Relaxed surfaces of MnFe5Ge3 (P-31m)

Miller indices refer to the conventional cell with roughly a = 7.1 Å, c = 5.0 Å. A slab's termination, or an adsorbate's site, needn't be the most stable one. Unless it was free, the lattice is the bulk crystal's, which may come from another functional.

A (0001) slab with H added as an adsorbate (40 Fe, 24 Ge, 1 H and 8 Mn atoms, net moment 79.7 μB), relaxed in RPBE with the first 39 atoms held:
73
Lattice="7.1772 0 0 0 12.4313 0 0 0 24.5072" pbc="T T F"
Mn 0.009 0.009 6.072
Fe 3.581 2.114 6.312
Fe 0.012 8.247 6.319
Ge 6.09 2.184 6.795
Ge 5.855 10.394 6.784
Ge 2.44 12.303 6.793
Ge 2.336 4.283 6.896
Ge 5.885 6.096 6.896
Ge 2.529 8.258 6.891
Fe 4.776 0.132 7.497
Fe 1.333 2.053 7.497
Fe 1.112 6.33 7.545
Fe 4.914 8.271 7.54
Fe 1.114 10.249 7.489
Fe 4.709 4.046 7.554
Fe 0.003 4.134 8.195
Fe 3.593 10.369 8.164
Mn 3.58 6.217 8.329
Mn 0.011 -0.001 8.488
Fe 3.593 2.067 8.701
Fe 0.001 8.291 8.71
Fe 6.058 2.146 9.406
Fe 2.29 4.163 9.436
Fe 5.997 6.117 9.439
Fe 2.459 8.372 9.432
Fe 5.882 10.383 9.395
Fe 2.446 12.332 9.397
Ge 4.833 0.09 9.94
Ge 1.262 1.995 9.942
Ge 1.106 10.351 9.937
Ge 4.691 4.11 9.962
Ge 1.208 6.307 9.959
Ge 4.853 8.227 9.955
Fe 7.174 4.152 10.719
Fe 3.594 10.352 10.706
Mn 3.571 6.222 10.927
Mn 0.018 12.425 11.08
Fe 3.591 2.064 11.288
Fe 7.172 8.294 11.301
Ge 6.073 2.1 12.043
Ge 5.912 10.42 12.05
Ge 2.326 4.221 12.064
Ge 5.926 6.125 12.072
Ge 2.475 8.294 12.064
Ge 2.381 12.342 12.11
Fe 4.764 0.09 12.588
Fe 1.297 2.052 12.582
Fe 4.705 4.063 12.606
Fe 1.138 6.315 12.614
Fe 4.873 8.266 12.603
Fe 1.133 10.277 12.575
Fe 7.172 4.152 13.308
Fe 3.583 10.339 13.314
Mn 3.574 6.218 13.517
Mn 0.036 -0.001 13.681
Fe 3.582 2.073 13.817
Fe 7.143 8.252 13.823
Fe 6.06 2.182 14.45
Fe 2.256 4.172 14.508
Fe 5.974 6.089 14.517
Fe 2.447 8.374 14.511
Fe 5.85 10.376 14.461
Fe 2.482 12.32 14.623
Ge 4.966 0.122 15.091
Ge 1.244 1.968 15.12
Ge 1.023 10.309 15.082
Ge 4.669 4.032 15.217
Ge 1.134 6.342 15.224
Ge 4.873 8.276 15.208
Fe 7.172 4.117 15.699
Fe 3.546 10.453 15.702
Mn 3.573 6.21 15.934
H 2.699 11.934 16.213

A (0001) slab with S added as an adsorbate (40 Fe, 24 Ge, 8 Mn and 1 S atoms, net moment 79.9 μB), relaxed in RPBE with the first 39 atoms held:
73
Lattice="7.1772 0 0 0 12.4313 0 0 0 24.5072" pbc="T T F"
Mn 0.009 0.009 6.072
Fe 3.581 2.114 6.312
Fe 0.012 8.247 6.319
Ge 6.09 2.184 6.795
Ge 5.855 10.394 6.784
Ge 2.44 12.303 6.793
Ge 2.336 4.283 6.896
Ge 5.885 6.096 6.896
Ge 2.529 8.258 6.891
Fe 4.776 0.132 7.497
Fe 1.333 2.053 7.497
Fe 1.112 6.33 7.545
Fe 4.914 8.271 7.54
Fe 1.114 10.249 7.489
Fe 4.709 4.046 7.554
Fe 0.003 4.134 8.195
Fe 3.593 10.369 8.164
Mn 3.58 6.217 8.329
Mn 0.011 -0.001 8.488
Fe 3.593 2.067 8.701
Fe 0.001 8.291 8.71
Fe 6.058 2.146 9.406
Fe 2.29 4.163 9.436
Fe 5.997 6.117 9.439
Fe 2.459 8.372 9.432
Fe 5.882 10.383 9.395
Fe 2.446 12.332 9.397
Ge 4.833 0.09 9.94
Ge 1.262 1.995 9.942
Ge 1.106 10.351 9.937
Ge 4.691 4.11 9.962
Ge 1.208 6.307 9.959
Ge 4.853 8.227 9.955
Fe 7.174 4.152 10.719
Fe 3.594 10.352 10.706
Mn 3.571 6.222 10.927
Mn 0.018 12.425 11.08
Fe 3.591 2.064 11.288
Fe 7.172 8.294 11.301
Ge 6.077 2.111 12.047
Ge 5.918 6.132 12.045
Ge 2.379 12.348 12.04
Ge 2.324 4.214 12.117
Ge 2.473 8.301 12.052
Ge 5.909 10.421 12.061
Fe 1.132 6.307 12.547
Fe 4.761 0.111 12.575
Fe 1.295 2.057 12.584
Fe 4.705 4.072 12.597
Fe 4.857 8.267 12.617
Fe 1.135 10.288 12.57
Fe 3.58 10.366 13.291
Fe 7.166 4.157 13.361
Mn 3.562 6.23 13.539
Mn 7.171 12.414 13.665
Fe 3.587 2.099 13.837
Fe 7.118 8.347 13.8
Fe 6.07 2.141 14.46
Fe 5.972 6.134 14.477
Fe 2.458 8.42 14.496
Fe 5.822 10.377 14.486
Fe 2.476 12.308 14.454
Fe 2.286 4.168 14.636
Ge 4.866 0.121 15.126
Ge 1.225 1.876 15.091
Ge 1.102 6.459 15.066
Ge 1.041 10.396 15.116
Ge 4.812 4.063 15.159
Ge 4.859 8.226 15.224
Fe 3.558 10.393 15.694
Fe 0.11 4.1 15.81
Mn 3.554 6.123 16.047
S 1.858 4.917 17.041

A (0001) slab (40 Fe, 24 Ge and 8 Mn atoms, net moment 79.8 μB), relaxed in RPBE with the first 39 atoms held:
72
Lattice="7.1772 0 0 0 12.4313 0 0 0 24.5072" pbc="T T F"
Mn 0.009 0.009 6.072
Fe 3.581 2.114 6.312
Fe 0.012 8.247 6.319
Ge 6.09 2.184 6.795
Ge 5.855 10.394 6.784
Ge 2.44 12.303 6.793
Ge 2.336 4.283 6.896
Ge 5.885 6.096 6.896
Ge 2.529 8.258 6.891
Fe 4.776 0.132 7.497
Fe 1.333 2.053 7.497
Fe 1.112 6.33 7.545
Fe 4.914 8.271 7.54
Fe 1.114 10.249 7.489
Fe 4.709 4.046 7.554
Fe 0.003 4.134 8.195
Fe 3.593 10.369 8.164
Mn 3.58 6.217 8.329
Mn 0.011 -0.001 8.488
Fe 3.593 2.067 8.701
Fe 0.001 8.291 8.71
Fe 6.058 2.146 9.406
Fe 2.29 4.163 9.436
Fe 5.997 6.117 9.439
Fe 2.459 8.372 9.432
Fe 5.882 10.383 9.395
Fe 2.446 12.332 9.397
Ge 4.833 0.09 9.94
Ge 1.262 1.995 9.942
Ge 1.106 10.351 9.937
Ge 4.691 4.11 9.962
Ge 1.208 6.307 9.959
Ge 4.853 8.227 9.955
Fe 7.174 4.152 10.719
Fe 3.594 10.352 10.706
Mn 3.571 6.222 10.927
Mn 0.018 12.425 11.08
Fe 3.591 2.064 11.288
Fe 7.172 8.294 11.301
Ge 6.076 2.104 12.047
Ge 2.381 12.34 12.05
Ge 2.328 4.221 12.066
Ge 5.935 6.127 12.067
Ge 2.481 8.295 12.071
Ge 5.915 10.421 12.053
Fe 4.769 0.099 12.567
Fe 1.301 2.054 12.572
Fe 4.709 4.07 12.599
Fe 1.144 6.315 12.61
Fe 4.885 8.265 12.609
Fe 1.132 10.275 12.576
Fe 7.174 4.149 13.306
Fe 3.588 10.356 13.298
Mn 3.581 6.216 13.52
Mn 0.01 12.429 13.679
Fe 3.588 2.081 13.811
Fe 7.176 8.277 13.842
Fe 6.058 2.17 14.456
Fe 2.258 4.164 14.51
Fe 5.992 6.084 14.509
Fe 2.476 8.399 14.518
Fe 5.853 10.375 14.467
Fe 2.477 12.318 14.463
Ge 4.882 0.119 15.112
Ge 1.255 1.934 15.113
Ge 1.061 10.389 15.117
Ge 4.676 4.032 15.212
Ge 1.15 6.346 15.214
Ge 4.913 8.254 15.221
Fe 0.009 4.105 15.693
Fe 3.579 10.401 15.689
Mn 3.582 6.209 15.934

A (0001) slab with N added as an adsorbate (40 Fe, 24 Ge, 8 Mn and 1 N atoms, net moment 80.2 μB), relaxed in RPBE with the first 51 atoms held:
73
Lattice="7.1772 0 0 0 12.4313 0 0 0 24.5072" pbc="T T F"
Mn 0.009 0.009 6.072
Fe 3.581 2.114 6.311
Fe 0.012 8.247 6.319
Ge 6.09 2.184 6.794
Ge 5.855 10.394 6.783
Ge 2.44 12.302 6.792
Ge 2.337 4.283 6.896
Ge 5.886 6.096 6.896
Ge 2.529 8.258 6.89
Fe 4.776 0.132 7.496
Fe 1.333 2.052 7.496
Fe 1.113 6.33 7.546
Fe 4.915 8.271 7.539
Fe 1.114 10.249 7.489
Fe 4.709 4.046 7.553
Fe 0.003 4.134 8.195
Fe 3.593 10.369 8.163
Mn 3.581 6.218 8.329
Mn 0.011 -0.001 8.487
Fe 3.593 2.068 8.7
Fe 0.001 8.291 8.71
Fe 6.058 2.145 9.406
Fe 2.29 4.163 9.436
Fe 5.997 6.116 9.439
Fe 2.459 8.373 9.432
Fe 5.882 10.383 9.395
Fe 2.446 12.332 9.396
Ge 4.832 0.09 9.939
Ge 1.262 1.995 9.941
Ge 1.107 10.351 9.937
Ge 4.691 4.11 9.962
Ge 1.209 6.307 9.959
Ge 4.853 8.227 9.954
Fe 7.174 4.152 10.72
Fe 3.594 10.352 10.706
Mn 3.571 6.222 10.928
Mn 0.017 12.425 11.079
Fe 3.592 2.064 11.288
Fe 7.172 8.295 11.301
Ge 6.075 2.106 12.045
Ge 2.38 12.339 12.048
Ge 2.327 4.22 12.066
Ge 5.933 6.126 12.068
Ge 2.482 8.296 12.07
Ge 5.913 10.42 12.053
Fe 4.768 0.099 12.568
Fe 1.298 2.053 12.571
Fe 4.707 4.07 12.601
Fe 1.143 6.315 12.611
Fe 4.884 8.264 12.612
Fe 1.13 10.274 12.575
Fe 3.584 10.357 13.291
Fe 0.012 4.153 13.368
Mn 3.587 6.242 13.521
Mn 0.004 12.411 13.665
Fe 3.619 2.071 13.813
Fe 7.105 8.364 13.789
Fe 6.092 2.138 14.463
Fe 5.955 6.144 14.497
Fe 2.448 8.419 14.509
Fe 5.816 10.373 14.487
Fe 2.488 12.298 14.456
Fe 2.342 4.129 14.563
Ge 4.88 0.119 15.125
Ge 1.251 1.87 15.083
Ge 1.04 10.398 15.121
Ge 4.851 4.056 15.17
Ge 1.012 6.581 15.169
Ge 4.823 8.204 15.224
Fe 3.562 10.393 15.696
Fe 0.16 4.118 15.807
Mn 3.429 6.018 15.971
N 1.818 5.045 16.198

A (0001) slab with N added as an adsorbate (40 Fe, 24 Ge, 8 Mn and 1 N atoms, net moment 80.2 μB), relaxed in RPBE with the first 51 atoms held:
73
Lattice="7.1772 0 0 0 12.4313 0 0 0 24.5072" pbc="T T F"
Mn 0.009 0.009 6.072
Fe 3.581 2.114 6.311
Fe 0.012 8.247 6.319
Ge 6.09 2.184 6.794
Ge 5.855 10.394 6.783
Ge 2.44 12.302 6.792
Ge 2.337 4.283 6.896
Ge 5.886 6.096 6.896
Ge 2.529 8.258 6.89
Fe 4.776 0.132 7.496
Fe 1.333 2.052 7.496
Fe 1.113 6.33 7.546
Fe 4.915 8.271 7.539
Fe 1.114 10.249 7.489
Fe 4.709 4.046 7.553
Fe 0.003 4.134 8.195
Fe 3.593 10.369 8.163
Mn 3.581 6.218 8.329
Mn 0.011 -0.001 8.487
Fe 3.593 2.068 8.7
Fe 0.001 8.291 8.71
Fe 6.058 2.145 9.406
Fe 2.29 4.163 9.436
Fe 5.997 6.116 9.439
Fe 2.459 8.373 9.432
Fe 5.882 10.383 9.395
Fe 2.446 12.332 9.396
Ge 4.832 0.09 9.939
Ge 1.262 1.995 9.941
Ge 1.107 10.351 9.937
Ge 4.691 4.11 9.962
Ge 1.209 6.307 9.959
Ge 4.853 8.227 9.954
Fe 7.174 4.152 10.72
Fe 3.594 10.352 10.706
Mn 3.571 6.222 10.928
Mn 0.017 12.425 11.079
Fe 3.592 2.064 11.288
Fe 7.172 8.295 11.301
Ge 6.075 2.106 12.045
Ge 2.38 12.339 12.048
Ge 2.327 4.22 12.066
Ge 5.933 6.126 12.068
Ge 2.482 8.296 12.07
Ge 5.913 10.42 12.053
Fe 4.768 0.099 12.568
Fe 1.298 2.053 12.571
Fe 4.707 4.07 12.601
Fe 1.143 6.315 12.611
Fe 4.884 8.264 12.612
Fe 1.13 10.274 12.575
Fe 7.176 4.138 13.317
Fe 3.586 10.357 13.341
Mn 3.575 6.182 13.531
Mn 0.007 0.025 13.664
Fe 3.582 2.077 13.815
Fe 0.093 8.285 13.774
Fe 6.029 2.183 14.466
Fe 2.25 4.137 14.511
Fe 5.972 6.074 14.502
Fe 5.894 10.397 14.459
Fe 2.488 12.325 14.48
Fe 2.461 8.382 14.577
Ge 4.87 0.095 15.122
Ge 1.242 1.929 15.119
Ge 1.06 10.458 15.087
Ge 4.617 4.116 15.206
Ge 1.112 6.23 15.152
Ge 5.219 8.251 15.184
Fe 7.114 4.053 15.709
Fe 3.605 10.303 15.79
Mn 3.499 6.476 15.986
N 3.504 8.374 16.207
